Relaxed point defects in PbSr3S4 (R-3m)

Each is one defect in a periodic cell, named by the atoms that it adds and removes. Nearby atoms may have rearranged, and its site needn't be the most stable one. Unless it was free, the lattice is the bulk crystal's, which may come from another functional.

P in place of one S atom (PPb7S27Sr21, charge +1), relaxed in r2SCAN:
56
Lattice="-10.6597 -3.6926 0 -8.5278 7.3853 0 -2.1319 -1.2309 -13.9356" pbc="T T T"
Pb -14.904 -1.205 -13.885
Pb -8.619 2.521 -13.928
Pb -12.982 2.656 -13.853
S -12.792 -2.477 -12.172
S -7.375 -2.476 -12.194
S -19.249 1.236 -12.169
S -14.924 1.18 -12.167
S -10.648 1.232 -12.179
S -6.413 1.294 -12.235
P -13.654 4.941 -12.246
Sr -8.444 -0.052 -10.489
Sr -17.091 -0.022 -10.473
Sr -12.759 -0.048 -10.461
Sr -4.347 0.001 -10.465
Sr -10.742 -3.773 -10.421
Sr -10.682 3.623 -10.427
Sr -14.892 3.432 -10.047
S -10.616 -1.293 -8.776
S -10.711 6.121 -8.751
S -14.935 -1.237 -8.722
S -17.158 2.395 -8.657
S -8.539 2.415 -8.745
S -6.4 -1.255 -8.631
S -12.698 2.369 -8.609
Sr -12.803 -2.477 -6.975
Sr -10.616 1.172 -6.95
Sr -6.397 1.222 -6.951
Sr -8.545 -2.478 -6.942
Sr -14.933 1.172 -6.905
Sr -12.8 4.92 -6.916
Sr -8.574 4.874 -6.942
S -10.676 -3.72 -5.243
S -12.791 -0.019 -5.23
S -8.511 -0.003 -5.221
S -4.267 0.012 -5.191
S -14.941 3.675 -5.204
S -10.695 3.677 -5.222
S -6.408 3.699 -5.216
Sr -10.62 -1.228 -3.548
Sr -6.418 -1.216 -3.465
Sr -12.789 2.445 -3.479
Sr -17.071 2.457 -3.467
Sr -8.575 2.527 -3.505
Sr -4.278 2.499 -3.479
Sr -10.662 6.157 -3.483
S -2.003 1.307 -1.872
S -6.553 1.322 -1.845
S -12.832 4.899 -1.782
S -8.574 -2.487 -1.709
S -10.597 1.165 -1.747
S -14.904 1.293 -1.708
S -8.554 4.993 -1.737
Pb -4.169 0.338 -0.301
Pb -10.6 -3.594 -0.137
Pb -8.635 0.183 -0.135
Pb -14.809 3.644 -0.023

P in place of one S atom (PPb7S27Sr21, charge +3), loosely relaxed in r2SCAN:
56
Lattice="-10.6597 -3.6926 0 -8.5278 7.3853 0 -2.1319 -1.2309 -13.9356" pbc="T T T"
Pb -17.101 2.372 -13.862
Pb -10.7 -1.398 -13.826
Pb -6.729 -0.828 -13.84
Pb -12.66 1.982 -13.773
S -12.796 -2.468 -12.174
S -8.536 -2.357 -12.205
S -19.209 1.214 -12.158
S -14.835 1.182 -12.192
S -10.701 1.235 -12.157
S -6.371 1.174 -12.151
Sr -14.975 3.666 -10.476
Sr -10.669 -3.683 -10.438
Sr -17.039 0.018 -10.421
Sr -12.772 -0.019 -10.358
Sr -8.527 -0.012 -10.358
Sr -4.215 0.125 -10.333
Sr -10.526 3.65 -10.333
S -6.336 -1.246 -8.773
S -12.775 2.526 -8.771
S -14.916 -1.209 -8.667
S -10.641 -1.232 -8.671
S -17.032 2.48 -8.739
S -8.48 2.462 -8.68
S -10.661 6.147 -8.74
Sr -12.761 -2.465 -6.902
Sr -8.5 -2.454 -6.947
Sr -6.36 1.226 -6.912
Sr -14.897 1.277 -6.949
Sr -10.645 1.25 -6.931
Sr -12.765 4.94 -6.936
Sr -8.505 4.95 -6.916
S -10.64 -3.682 -5.174
S -12.767 0.037 -5.209
S -8.501 0.021 -5.18
S -14.878 3.74 -5.164
S -10.641 3.717 -5.157
S -6.358 3.7 -5.222
S -4.238 -0.008 -5.148
Sr -10.637 -1.215 -3.511
Sr -6.415 -1.193 -3.486
Sr -12.775 2.446 -3.494
Sr -17.004 2.459 -3.513
Sr -8.487 2.51 -3.494
Sr -4.227 2.498 -3.491
Sr -10.635 6.172 -3.358
S -2.086 1.379 -1.764
S -8.36 4.918 -1.763
S -6.353 1.235 -1.683
S -14.902 1.273 -1.699
S -10.632 1.277 -1.675
S -8.601 -2.532 -1.645
S -12.855 4.904 -1.605
Pb -0.058 -0.007 -0.192
Pb -6.404 3.898 -0.056
P -11.542 5.665 -0.122
Pb -12.782 -0.059 -0.015

P in place of one S atom (PPb7S27Sr21, charge +2, atomic moments summing to 0.6 μB), relaxed in r2SCAN:
56
Lattice="-10.6597 -3.6926 0 -8.5278 7.3853 0 -2.1319 -1.2309 -13.9356" pbc="T T T"
Pb -10.724 -1.418 -13.897
Pb -14.93 -1.281 -13.921
Pb -6.76 -0.82 -13.853
Pb -17.118 2.412 -13.868
Pb -12.614 1.962 -13.815
P -13.505 4.526 -13.501
S -12.83 -2.47 -12.175
S -8.583 -2.394 -12.193
S -14.864 1.144 -12.186
S -19.192 1.222 -12.164
S -10.607 1.222 -12.103
S -6.385 1.273 -12.1
Sr -10.685 -3.677 -10.455
Sr -14.966 3.661 -10.537
Sr -17.035 0.03 -10.415
Sr -12.756 -0.018 -10.394
Sr -8.52 -0.014 -10.372
Sr -4.243 0.143 -10.356
Sr -10.528 3.633 -10.358
S -6.337 -1.256 -8.776
S -12.783 2.518 -8.777
S -10.674 6.145 -8.759
S -14.901 -1.201 -8.662
S -10.64 -1.237 -8.668
S -17.031 2.492 -8.737
S -8.49 2.462 -8.669
Sr -8.489 -2.457 -6.966
Sr -10.652 1.241 -6.951
Sr -14.897 1.278 -6.957
Sr -12.774 4.935 -6.966
Sr -8.506 4.943 -6.953
Sr -12.766 -2.458 -6.931
Sr -6.361 1.232 -6.937
S -10.628 -3.698 -5.224
S -12.772 0.039 -5.21
S -8.493 0.003 -5.212
S -4.246 -0.012 -5.173
S -14.863 3.739 -5.157
S -10.673 3.714 -5.191
S -6.369 3.713 -5.241
Sr -10.628 -1.261 -3.514
Sr -6.402 -1.182 -3.457
Sr -12.767 2.443 -3.46
Sr -17.009 2.469 -3.492
Sr -8.524 2.502 -3.523
Sr -4.253 2.497 -3.492
Sr -10.613 6.18 -3.46
S -10.65 1.16 -1.786
S -6.457 1.29 -1.785
S -2.119 1.29 -1.802
S -8.446 4.923 -1.786
S -8.504 -2.493 -1.702
S -14.907 1.271 -1.72
S -12.532 5.083 -1.308
Pb -8.781 7.28 -0.189
Pb -6.424 3.857 -0.021

P in place of one S atom (PPb7S27Sr21, charge -1), relaxed in r2SCAN:
56
Lattice="-10.6597 -3.6926 0 -8.5278 7.3853 0 -2.1319 -1.2309 -13.9356" pbc="T T T"
Pb -6.287 -1.284 -13.837
Pb -12.798 2.596 -13.833
Pb -10.766 6.097 -13.844
P -12.799 4.929 -12.268
S -8.53 -2.475 -12.176
S -12.813 -2.445 -12.174
S -19.193 1.227 -12.172
S -14.929 1.229 -12.178
S -10.64 1.237 -12.177
S -6.405 1.237 -12.17
Sr -10.669 -3.687 -10.493
Sr -17.055 0.007 -10.484
Sr -12.79 0.011 -10.484
Sr -8.531 -0.012 -10.481
Sr -4.271 0.003 -10.476
Sr -14.931 3.686 -10.469
Sr -10.667 3.694 -10.473
S -14.925 -1.228 -8.709
S -10.663 -1.233 -8.719
S -6.401 -1.221 -8.709
S -17.07 2.463 -8.708
S -12.79 2.457 -8.706
S -8.527 2.461 -8.723
S -10.654 6.164 -8.705
Sr -12.783 -2.453 -6.971
Sr -8.523 -2.453 -6.974
Sr -14.921 1.238 -6.968
Sr -10.662 1.226 -6.971
Sr -6.41 1.236 -6.962
Sr -12.803 4.925 -6.977
Sr -8.532 4.914 -6.966
S -10.655 -3.704 -5.237
S -12.8 -0.008 -5.225
S -8.538 -0.003 -5.241
S -4.248 0.015 -5.239
S -14.925 3.697 -5.223
S -10.683 3.699 -5.234
S -6.393 3.707 -5.231
Sr -10.646 -1.262 -3.471
Sr -6.373 -1.191 -3.476
Sr -17.053 2.472 -3.452
Sr -12.786 2.451 -3.458
Sr -8.558 2.472 -3.479
Sr -10.657 6.158 -3.461
Sr -4.283 2.464 -3.45
S -8.443 -2.425 -1.803
S -10.665 1.147 -1.803
S -14.922 1.237 -1.762
S -2.138 1.238 -1.78
S -6.473 1.284 -1.797
S -12.794 4.916 -1.775
S -8.522 4.929 -1.775
Pb -8.527 0.004 -0.078
Pb -12.759 0.005 -0.025
Pb -14.954 3.724 -0.025
Pb -6.413 3.668 -0.033

P in place of one S atom (PPb16S63Sr48, atomic moments summing to 0.5 μB), relaxed in r2SCAN:
128
Lattice="-17.0555 0 0 -8.5278 -14.7705 0 -8.5278 4.9235 13.9356" pbc="T T T"
Pb -21.317 -14.743 0.028
Pb -17.058 -14.739 0.026
Pb -19.202 -11.062 0
Pb -14.912 -11.078 0.006
Pb -17.071 -7.383 0.001
Pb -12.804 -7.385 0.022
Pb -4.299 -7.361 0
Pb -8.557 -7.314 0.034
Pb -14.941 -3.708 0.027
Pb -6.474 -3.693 0.025
Pb -0.006 0.002 0.007
P -8.589 -4.885 1.606
S -12.792 -4.922 1.746
S -10.662 -1.232 1.744
S -25.587 -12.306 1.755
S -21.32 -12.312 1.755
S -17.058 -12.312 1.755
S -12.798 -12.306 1.755
S -19.191 -8.615 1.754
S -14.923 -8.614 1.754
S -10.674 -8.61 1.76
S -6.408 -8.589 1.764
S -17.052 -4.922 1.754
S -4.291 -4.929 1.764
S -19.192 -1.228 1.755
S -14.925 -1.229 1.758
S -6.409 -1.217 1.76
Sr -23.456 -13.537 3.474
Sr -19.193 -13.536 3.476
Sr -14.921 -13.534 3.474
Sr -10.665 -13.536 3.47
Sr -12.794 -9.851 3.472
Sr -21.327 -9.846 3.465
Sr -17.058 -9.846 3.471
Sr -8.534 -9.842 3.469
Sr -23.442 -6.16 3.504
Sr -14.928 -6.153 3.474
Sr -10.691 -6.169 3.502
Sr -19.192 -6.149 3.465
Sr -17.06 -2.459 3.472
Sr -12.793 -2.462 3.471
Sr -4.272 -2.459 3.467
Sr -8.532 -2.424 3.502
S -23.455 -11.075 5.222
S -19.191 -11.075 5.22
S -14.924 -11.078 5.224
S -10.66 -11.076 5.225
S -21.326 -7.383 5.223
S -17.06 -7.386 5.22
S -12.8 -7.39 5.234
S -8.532 -7.382 5.225
S -19.193 -3.691 5.221
S -14.925 -3.691 5.222
S -10.665 -3.689 5.229
S -6.402 -3.691 5.223
S -17.058 0.002 5.224
S -12.794 0.001 5.222
S -8.529 0.011 5.234
S -4.267 -0.001 5.225
Sr -27.716 -8.619 6.977
Sr -23.456 -8.618 6.976
Sr -19.189 -8.617 6.969
Sr -14.924 -8.618 6.97
Sr -21.321 -4.92 6.976
Sr -17.058 -4.924 6.97
Sr -12.796 -4.919 6.977
Sr -8.533 -4.92 6.976
Sr -23.451 -1.229 6.978
Sr -19.191 -1.23 6.97
Sr -14.924 -1.23 6.972
Sr -10.666 -1.229 6.977
Sr -21.319 2.461 6.971
Sr -17.058 2.463 6.971
Sr -12.793 2.463 6.971
Sr -8.528 2.463 6.971
S -29.848 -9.853 8.728
S -17.04 -9.857 8.713
S -25.582 -9.849 8.725
S -21.322 -9.844 8.715
S -27.718 -6.155 8.721
S -23.455 -6.153 8.72
S -19.193 -6.155 8.714
S -14.922 -6.157 8.713
S -25.585 -2.46 8.721
S -21.319 -2.463 8.724
S -17.062 -2.463 8.72
S -12.796 -2.46 8.722
S -23.448 1.233 8.728
S -19.189 1.232 8.721
S -14.926 1.236 8.72
S -10.657 1.231 8.713
Sr -19.172 -11.071 10.456
Sr -29.85 -7.383 10.472
Sr -25.586 -7.382 10.473
Sr -21.32 -7.385 10.47
Sr -17.054 -7.405 10.455
Sr -27.722 -3.689 10.472
Sr -23.456 -3.692 10.474
Sr -19.182 -3.698 10.479
Sr -14.933 -3.699 10.474
Sr -25.587 0.001 10.472
Sr -21.321 -0.007 10.468
Sr -17.051 -0.006 10.461
Sr -12.791 0.01 10.473
Sr -23.442 3.686 10.479
Sr -19.183 3.698 10.467
Sr -14.916 3.69 10.478
S -31.974 -8.624 12.195
S -27.72 -8.613 12.189
S -23.453 -8.616 12.187
S -19.187 -8.617 12.189
S -17.059 -4.996 12.152
S -25.589 -4.92 12.188
S -21.321 -4.923 12.188
S -12.797 -4.924 12.19
S -23.456 -1.228 12.19
S -19.196 -1.198 12.195
S -14.916 -1.234 12.169
S -10.663 -1.226 12.191
S -21.266 2.431 12.23
S -17.09 2.448 12.197
S -25.574 2.459 12.195
S -12.733 2.497 12.152
Pb -19.172 -6.148 13.922
Pb -14.961 -6.133 13.914
Pb -19.142 1.221 13.926
Pb -10.696 1.25 13.916
Pb -12.79 4.913 13.925
